Relaxed structures from a DFT study of an O vacancy in a stack of amorphous HfO2 and amorphous SiO2 between TiN(001) electrodes with 1.7 more O per nm²

They can include metastable forms and reference structures, such as a clean host or a free molecule. Learned potentials proposed many of the starting structures, and made any amorphous part.

A periodic cell (Hf35N65O121Si24Ti65), relaxed in r2SCAN:
310
Lattice="10.79 0 0 0 10.79 0 -0.2897 2.055 31.5144" pbc="T T T"
N 6.373 0.286 0.045
N 3.919 1.938 0.049
N 5.525 4.412 0.023
N 0.555 7.718 0.009
N 8.848 9.405 0.034
N 2.234 10.221 0.036
N 8.046 2.733 0.102
Ti 3.475 4.009 0.146
N 9.689 5.273 0.071
Ti 0.991 5.69 0.138
Ti 5.106 6.486 0.146
N 7.176 6.875 0.068
Ti 2.636 8.136 0.145
N 4.673 8.546 0.06
Ti 4.299 10.624 0.08
Ti 5.951 2.326 0.167
Ti 6.405 0.258 2.145
N 8.465 0.682 2.102
Ti 10.538 1.093 2.077
N 1.801 1.51 2.087
Ti 3.85 1.901 2.134
N 5.968 2.333 2.131
Ti 8.1 2.742 2.118
N 10.118 3.171 2.086
Ti 1.362 3.531 2.131
N 3.466 3.997 2.123
N 7.622 4.82 2.106
Ti 9.656 5.244 2.123
N 0.967 5.66 2.108
Ti 3.044 6.074 2.127
N 5.133 6.493 2.123
Ti 7.237 6.918 2.122
N 9.274 7.328 2.092
Ti 0.507 7.768 2.138
N 2.623 8.159 2.118
N 6.799 8.981 2.092
Ti 8.863 9.405 2.109
N 0.141 9.822 2.075
Ti 2.196 10.269 2.115
N 4.302 10.641 2.121
Ti 5.588 4.42 2.164
Ti 4.734 8.584 2.155
N 10.53 1.101 4.237
Ti 5.965 2.327 4.223
N 8.04 2.752 4.25
N 1.386 3.581 4.232
Ti 3.458 3.999 4.226
N 5.549 4.414 4.243
N 9.691 5.246 4.231
Ti 0.985 5.67 4.21
Ti 5.122 6.493 4.219
N 7.212 6.903 4.246
N 0.562 7.746 4.228
Ti 2.633 8.154 4.234
N 4.725 8.568 4.246
Ti 6.809 8.99 4.234
N 8.87 9.398 4.222
Ti 4.3 10.648 4.246
N 6.386 11.05 4.247
Ti 8.455 0.686 4.298
Ti 1.812 1.509 4.298
N 3.876 1.925 4.26
Ti 10.106 3.163 4.28
Ti 7.629 4.822 4.273
N 3.053 6.079 4.252
Ti 9.281 7.32 4.27
Ti 0.147 9.823 4.253
N 2.221 10.236 4.26
N 5.958 2.333 6.349
Ti 1.364 3.592 6.345
N 3.458 4.007 6.331
Ti 5.548 4.42 6.319
Ti 9.688 5.25 6.324
N 5.139 6.492 6.33
Ti 0.569 7.749 6.324
N 2.652 8.158 6.346
Ti 4.743 8.563 6.332
Ti 8.884 9.389 6.333
Ti 6.387 11.034 6.349
N 8.455 0.678 6.381
Ti 10.532 1.087 6.375
N 1.802 1.515 6.386
Ti 3.877 1.937 6.419
Ti 8.024 2.761 6.395
N 10.098 3.168 6.393
N 7.619 4.826 6.37
N 0.977 5.671 6.352
Ti 3.076 6.083 6.399
Ti 7.198 6.898 6.39
N 9.288 7.318 6.38
N 6.811 8.98 6.394
N 0.156 9.815 6.381
Ti 2.224 10.227 6.411
N 4.307 10.639 6.373
Ti 8.429 0.641 8.444
Ti 1.753 1.566 8.442
Ti 5.935 2.343 8.432
Ti 10.109 3.223 8.445
Ti 3.445 4.026 8.38
N 5.525 4.418 8.372
N 9.7 5.237 8.415
Ti 0.927 5.691 8.442
Ti 5.163 6.504 8.403
N 0.579 7.745 8.437
Ti 2.661 8.154 8.422
N 4.77 8.578 8.407
N 8.895 9.386 8.415
Ti 4.373 10.573 8.388
N 3.858 1.919 8.545
N 1.354 3.622 8.456
Ti 7.61 4.781 8.454
N 3.07 6.082 8.534
N 7.23 6.897 8.547
Ti 9.344 7.309 8.467
Ti 6.843 9.035 8.544
Ti 0.127 9.757 8.466
N 6.373 11.042 8.475
N 10.532 1.098 8.558
N 8.02 2.742 8.612
N 2.27 10.227 8.709
O 2.904 8.071 10.447
O 8.522 0.685 10.495
O 5.839 2.475 10.482
O 7.582 4.766 10.503
O 5.197 6.454 10.536
O 9.243 7.109 10.544
O 0.201 9.89 10.488
O 1.673 1.906 10.602
O 3.132 4.02 10.577
O 1.021 5.806 10.578
O 7.155 8.904 10.609
Hf 3.861 2.093 10.694
O 10.093 3.044 10.691
Hf 3.267 6.11 10.693
Hf 7.188 6.791 10.734
Hf 7.779 2.765 10.927
Hf 2.167 9.795 11.042
Hf 10.598 0.997 11.092
O 3.973 10.838 11.227
Hf 1.03 3.937 11.399
Hf 10.494 7.069 12.039
Hf 7.92 10.138 12.039
O 1.396 8.184 12.405
O 6.833 1.14 12.486
O 1.328 11.093 12.506
O 10.506 5.047 12.642
O 2.661 5.521 12.643
O 9.451 1.09 12.731
O 3.879 2.148 12.754
O 7.162 6.669 12.847
O 9.385 8.811 12.753
O 7.99 3.475 12.851
O 6.124 9.512 12.949
O 5.116 4.468 13.158
Hf 4.945 11.196 13.208
O 1.422 3.146 13.44
Hf 6.867 4.845 13.818
Hf 2.322 7.176 13.864
O 4.173 7.736 13.881
Hf 3.407 3.92 13.974
Hf 8.074 1.759 14.102
O 10.513 6.988 14.197
Hf 6.144 7.92 14.199
Hf 1.843 1.076 14.294
O 3.361 10.396 14.296
O 8.239 10.409 14.419
Hf 10.654 4.76 14.637
Hf 9.836 8.995 14.768
O 5.972 11.648 14.948
O 0.224 10.749 15.016
O 3.528 2.102 15.109
O 9.701 2.954 15.063
O 1.809 5.493 15.057
O 6.796 3.249 15.186
O 6.078 6.169 15.232
O 1.751 8.393 15.415
O 8.575 5.208 15.489
O 8.03 8.127 15.487
O 4.23 4.275 15.823
O 5.549 9.103 15.799
Hf 3.556 9.223 16.096
O 8.219 1.468 16.242
O 1.295 2.038 16.243
Hf 5.136 2.312 16.274
Hf 7.158 10.337 16.281
O 3.509 7.067 16.541
Hf 10.272 1.129 16.582
O 10.351 7.929 16.713
Hf 8.232 3.524 16.773
O -0.044 5.355 16.773
Hf 5.031 5.739 16.885
Hf 8.669 6.732 16.92
Hf 1.428 6.835 16.852
O 9.214 10.126 16.97
O 3.153 10.859 17.024
O 6.246 3.904 17.537
O 6.108 11.625 17.533
O 9.886 2.79 17.744
O 6.754 6.78 17.706
Hf 2.264 1.602 17.976
O 4.099 2.582 18.109
O 7.001 9.363 18.16
O 0.553 11.084 18.154
O 8.69 4.98 18.276
O 1.489 8.436 18.265
Hf 10.339 9.237 18.437
Hf 0.082 4.301 18.618
O 1.652 5.743 18.624
O 4.145 9.002 18.593
O 4.487 6.238 18.78
O 9.167 7.477 18.998
O 1.479 3.075 19.116
Hf 5.765 7.953 19.069
O 7.546 2.127 19.24
Hf 5.826 3.07 19.347
Hf 7.014 11.007 19.358
Hf 2.565 9.17 19.804
O 9.008 10.33 19.928
Hf 2.967 5.706 20.126
Hf 8.424 5.943 20.131
O 5.294 12.004 20.118
O 0.489 9.379 20.429
O 7.055 4.333 20.568
O 4.603 4.491 20.643
O 10.173 4.809 20.557
O 6.329 6.691 20.628
O 6.269 9.393 20.603
O 3.05 7.557 20.74
Si 3.734 11.728 20.675
Si 10.001 10.056 21.207
Si 5.905 5.252 21.291
O 4.016 10.243 21.48
O 1.739 5.103 21.582
O 3.673 2.11 21.847
Si 0.295 4.555 21.975
Si 5.567 9.86 21.98
O 10.495 11.358 21.984
O 8.411 6.228 22.052
O 0.319 2.989 22.326
O 9.281 9.06 22.267
O 6.442 11.147 22.462
O 5.764 5.224 22.881
Si 0.395 1.565 23.043
O 5.545 8.78 23.169
O 10.387 5.237 23.268
O 1.925 11.908 23.342
Si 3.332 1.897 23.435
O 6.528 2.798 23.477
Si 8.921 5.892 23.534
O 0.607 8.463 23.624
Si 9.781 8.654 23.769
Si 6.171 12.044 23.807
O 3.135 9.222 24.021
Si 6.405 4.309 24.076
O 4.571 11.849 24.08
O 7.884 4.924 24.337
O 9.079 7.305 24.298
O 3.197 3.21 24.377
Si 4.568 8.588 24.441
O 10.463 12.231 24.481
Si 1.72 8.889 24.725
O 4.302 7.023 24.752
O 9.504 9.829 24.835
O 7.042 11.485 25.01
O 5.4 4.263 25.348
O 1.202 10.21 25.475
Si 10.534 10.923 25.463
Si 3.838 3.911 25.714
O 1.942 7.661 25.761
O 5.113 9.203 25.838
O 2.962 5.232 26.025
Si 3.282 6.787 26.017
Si 7.134 11.582 26.637
O 7.852 2.208 26.938
O 10.22 11.336 26.958
O 3.727 3.108 27.101
O 7.843 10.207 27.121
O 5.608 11.728 27.171
O 4.004 7.362 27.359
Si 4.906 8.723 27.405
O 8.194 4.809 27.587
O 8.662 7.499 27.605
O 1.676 12.437 27.625
O 10.16 3.008 27.816
Si 8.559 3.261 27.961
Si 0.099 12.364 28.025
O 6.307 8.466 28.125
Si 7.893 8.887 28.091
Si 2.815 2.548 28.336
O 4.152 9.887 28.268
Si 8.522 6.124 28.521
Si 4.983 11.273 28.593
O 3.913 12.395 29.18
O 2.089 3.521 29.381
O 9.786 5.641 29.437
O 8.072 2.904 29.458
O 8.649 9.299 29.456
O -0.097 11.809 29.503
O 7.328 6.503 29.555
O 6.215 11.056 29.574
Ti 1.608 3.577 31.245
Ti 8.137 2.765 31.277
Ti 9.88 5.266 31.261
Ti 8.941 9.352 31.268
Ti -0.142 11.849 31.344
Ti 7.281 6.845 31.363
Ti 6.49 11.06 31.433
N 10.263 3.187 31.504
N 1.124 5.638 31.502
N 2.759 8.13 31.494

A periodic cell (Hf35N65O121Si24Ti65), relaxed in HSE06:
310
Lattice="10.79 0 0 0 10.79 0 -0.2897 2.055 31.5144" pbc="T T T"
N 10.547 1.131 0.036
N 1.416 3.572 0.035
N 6.36 0.286 0.069
N 3.901 1.942 0.067
N 8.044 2.754 0.136
N 5.524 4.425 0.055
N 9.683 5.285 0.115
N 7.177 6.859 0.127
N 0.55 7.727 0.057
N 4.655 8.55 0.098
N 8.851 9.414 0.065
N 2.239 10.244 0.098
Ti 4.311 10.615 0.124
Ti 5.937 2.306 0.212
Ti 3.457 4.038 0.183
Ti 1.02 5.702 0.183
Ti 5.057 6.5 0.188
Ti 2.622 8.118 0.185
N 8.453 0.691 2.124
Ti 10.546 1.087 2.116
N 1.798 1.52 2.112
Ti 3.846 1.906 2.144
Ti 8.097 2.747 2.125
N 10.113 3.178 2.091
N 3.462 3.999 2.142
N 7.618 4.816 2.119
N 0.959 5.663 2.128
Ti 3.048 6.072 2.113
N 5.129 6.499 2.143
Ti 7.226 6.909 2.126
N 9.274 7.337 2.104
N 2.613 8.167 2.135
N 6.793 8.992 2.096
N 0.131 9.825 2.08
Ti 2.187 10.301 2.146
N 4.304 10.645 2.14
Ti 6.397 0.29 2.168
N 5.963 2.342 2.155
Ti 1.348 3.506 2.169
Ti 5.613 4.428 2.199
Ti 9.616 5.258 2.159
Ti 0.5 7.798 2.183
Ti 4.747 8.589 2.188
Ti 8.842 9.396 2.157
N 10.523 1.111 4.239
Ti 5.95 2.298 4.197
N 8.036 2.765 4.247
N 1.386 3.583 4.223
Ti 3.446 4.031 4.224
N 5.534 4.422 4.247
N 9.687 5.244 4.222
Ti 1.017 5.688 4.213
Ti 5.079 6.515 4.198
N 7.206 6.905 4.24
N 0.547 7.754 4.219
Ti 2.604 8.13 4.249
N 4.715 8.573 4.248
Ti 6.821 9.024 4.231
N 8.868 9.405 4.222
N 6.381 11.048 4.248
Ti 8.402 0.711 4.332
Ti 1.84 1.525 4.324
N 3.864 1.935 4.268
Ti 10.105 3.184 4.288
Ti 7.603 4.803 4.298
N 3.055 6.087 4.262
Ti 9.301 7.297 4.294
Ti 0.116 9.823 4.255
N 2.214 10.246 4.255
Ti 4.336 10.653 4.262
Ti 10.546 1.077 6.347
N 5.953 2.338 6.337
Ti 1.343 3.569 6.306
N 3.455 4.017 6.312
Ti 5.571 4.449 6.285
Ti 9.647 5.265 6.275
N 0.974 5.679 6.342
N 5.131 6.501 6.303
Ti 0.58 7.78 6.274
N 2.651 8.166 6.335
Ti 4.743 8.555 6.296
Ti 8.875 9.376 6.295
Ti 6.375 11.037 6.332
N 8.448 0.682 6.367
N 1.799 1.532 6.374
Ti 3.859 1.964 6.426
Ti 8.017 2.78 6.402
N 10.085 3.176 6.391
N 7.615 4.834 6.366
Ti 3.123 6.079 6.418
Ti 7.154 6.89 6.395
N 9.28 7.32 6.38
N 6.807 8.991 6.391
N 0.145 9.818 6.387
Ti 2.213 10.268 6.37
N 4.301 10.645 6.357
Ti 3.445 4.048 8.348
N 5.515 4.43 8.342
Ti 4.405 10.577 8.34
Ti 8.384 0.674 8.401
Ti 1.766 1.575 8.399
Ti 5.92 2.319 8.41
Ti 10.119 3.265 8.402
N 1.354 3.625 8.423
Ti 7.59 4.758 8.415
N 9.692 5.238 8.385
Ti 0.934 5.701 8.396
Ti 5.139 6.535 8.379
Ti 9.371 7.28 8.425
N 0.574 7.763 8.409
Ti 2.619 8.157 8.381
N 4.767 8.586 8.367
N 8.897 9.391 8.38
Ti 0.069 9.752 8.438
N 10.541 1.102 8.523
N 3.85 1.927 8.522
N 3.058 6.101 8.504
N 7.228 6.904 8.513
Ti 6.857 9.068 8.523
N 6.367 11.053 8.465
N 8.021 2.753 8.595
N 2.274 10.239 8.662
O 5.837 2.476 10.446
O 2.889 8.089 10.392
O 0.207 9.899 10.429
O 8.517 0.692 10.452
O 3.124 4.035 10.546
O 7.572 4.775 10.461
O 1.021 5.809 10.537
O 5.188 6.48 10.509
O 9.241 7.114 10.496
O 1.669 1.917 10.561
O 10.099 3.058 10.649
Hf 3.259 6.125 10.643
O 7.154 8.917 10.555
Hf 3.852 2.108 10.659
Hf 7.177 6.796 10.681
Hf 7.773 2.779 10.882
Hf 10.59 1.008 11.025
Hf 2.171 9.816 10.998
O 3.968 10.856 11.194
Hf 1.034 3.943 11.363
Hf 10.491 7.079 11.992
Hf 7.916 10.148 12.002
O 1.394 8.184 12.359
O 6.839 1.141 12.459
O 1.311 11.104 12.455
O 10.532 5.066 12.613
O 2.697 5.552 12.614
O 9.443 1.088 12.676
O 3.898 2.162 12.716
O 9.376 8.814 12.716
O 7.98 3.484 12.81
O 7.15 6.682 12.812
O 6.121 9.518 12.909
O 5.124 4.471 13.139
Hf 4.962 11.223 13.172
O 1.452 3.151 13.393
Hf 6.868 4.861 13.787
Hf 2.305 7.179 13.828
O 4.146 7.812 13.95
Hf 3.419 3.929 13.951
Hf 8.1 1.772 14.06
Hf 1.831 1.103 14.245
O 10.525 7.007 14.153
Hf 6.163 7.939 14.185
O 3.344 10.431 14.224
O 8.235 10.412 14.395
Hf 10.648 4.815 14.62
Hf 9.826 9.003 14.729
O 5.969 11.667 14.927
O 9.715 3 15.014
O 1.816 5.512 15.027
O 0.204 10.758 14.977
O 3.531 2.12 15.075
O 6.82 3.265 15.152
O 6.068 6.183 15.196
O 1.743 8.385 15.39
O 8.591 5.243 15.466
O 8.045 8.126 15.458
O 4.252 4.287 15.806
O 5.584 9.13 15.771
Hf 3.573 9.223 15.943
O 8.253 1.485 16.18
O 1.318 1.98 16.222
Hf 5.151 2.335 16.246
Hf 7.167 10.374 16.281
Hf 10.288 1.113 16.576
O 3.526 7.112 16.558
Hf 8.26 3.546 16.714
O 10.355 7.955 16.706
O -0.022 5.379 16.758
Hf 5.037 5.762 16.873
Hf 8.676 6.753 16.925
Hf 1.445 6.867 16.864
O 9.197 10.146 16.999
O 3.188 10.79 16.99
O 6.273 3.889 17.517
O 6.162 11.677 17.53
O 9.892 2.794 17.695
O 6.749 6.786 17.677
Hf 2.303 1.538 17.948
O 4.118 2.548 18.075
O 0.566 11.056 18.137
O 8.711 4.983 18.244
O 6.976 9.373 18.158
O 1.476 8.401 18.318
Hf 10.343 9.237 18.454
Hf 0.109 4.282 18.589
O 1.68 5.707 18.604
O 4.499 6.231 18.779
O 4.163 9.004 18.755
O 1.489 3.029 19.045
O 9.157 7.463 18.985
Hf 5.781 7.945 19.09
O 7.566 2.087 19.305
Hf 5.854 3.027 19.319
Hf 7.024 10.984 19.383
Hf 2.562 9.109 19.877
O 9.011 10.306 19.956
Hf 2.981 5.656 20.118
Hf 8.443 5.911 20.12
O 5.297 11.976 20.123
O 0.474 9.36 20.45
O 7.078 4.311 20.542
O 10.187 4.776 20.535
O 4.633 4.451 20.614
O 6.351 6.657 20.619
O 6.302 9.374 20.643
Si 3.747 11.696 20.696
O 3.006 7.477 20.791
Si 10 10.039 21.237
Si 5.927 5.214 21.271
O 4.033 10.22 21.515
O 1.75 5.014 21.553
O 3.687 2.076 21.87
Si 0.296 4.517 21.961
O 8.428 6.205 22.039
Si 5.581 9.841 22.01
O 10.505 11.338 22.004
O 9.295 9.054 22.311
O 0.288 2.962 22.35
O 6.447 11.124 22.509
O 5.778 5.177 22.859
Si 0.393 1.544 23.069
O 10.4 5.225 23.245
O 5.547 8.762 23.198
O 1.927 11.914 23.37
Si 3.341 1.886 23.457
O 6.55 2.771 23.508
Si 8.934 5.873 23.52
O 0.618 8.439 23.668
Si 9.795 8.632 23.805
Si 6.179 12.026 23.847
Si 6.416 4.289 24.074
O 3.14 9.2 24.058
O 4.578 11.848 24.115
O 7.893 4.911 24.324
O 9.091 7.275 24.302
O 3.207 3.2 24.398
Si 4.574 8.57 24.47
O 10.463 12.188 24.504
O 4.311 7.008 24.783
Si 1.729 8.866 24.765
O 9.521 9.79 24.888
O 7.046 11.482 25.06
O 5.408 4.255 25.345
O 1.213 10.187 25.512
Si 10.546 10.895 25.5
Si 3.853 3.899 25.729
O 1.958 7.643 25.803
O 5.119 9.184 25.865
Si 3.298 6.772 26.049
O 2.981 5.218 26.052
Si 7.147 11.574 26.684
O 7.855 2.2 26.996
O 10.242 11.326 26.993
O 3.736 3.098 27.118
O 7.865 10.207 27.177
O 5.624 11.708 27.221
O 4.024 7.346 27.387
Si 4.922 8.708 27.429
O 8.216 4.807 27.643
O 8.688 7.497 27.666
O 1.681 12.436 27.66
O 10.162 2.992 27.863
Si 8.565 3.255 28.014
O 6.325 8.456 28.142
Si 7.907 8.881 28.138
Si 0.109 12.354 28.064
O 4.168 9.865 28.298
Si 2.83 2.54 28.358
Si 8.541 6.121 28.575
Si 4.987 11.253 28.633
O 3.916 12.38 29.201
O 2.106 3.51 29.409
O 8.075 2.911 29.509
O 9.79 5.644 29.508
O 8.644 9.288 29.515
O -0.078 11.809 29.549
O 7.335 6.506 29.594
O 6.202 11.041 29.631
Ti 8.125 2.771 31.319
Ti 1.654 3.587 31.262
Ti 9.884 5.267 31.323
Ti 8.962 9.334 31.311
Ti 7.256 6.832 31.383
Ti -0.188 11.863 31.378
N 2.756 8.138 31.472
Ti 6.506 11.106 31.471
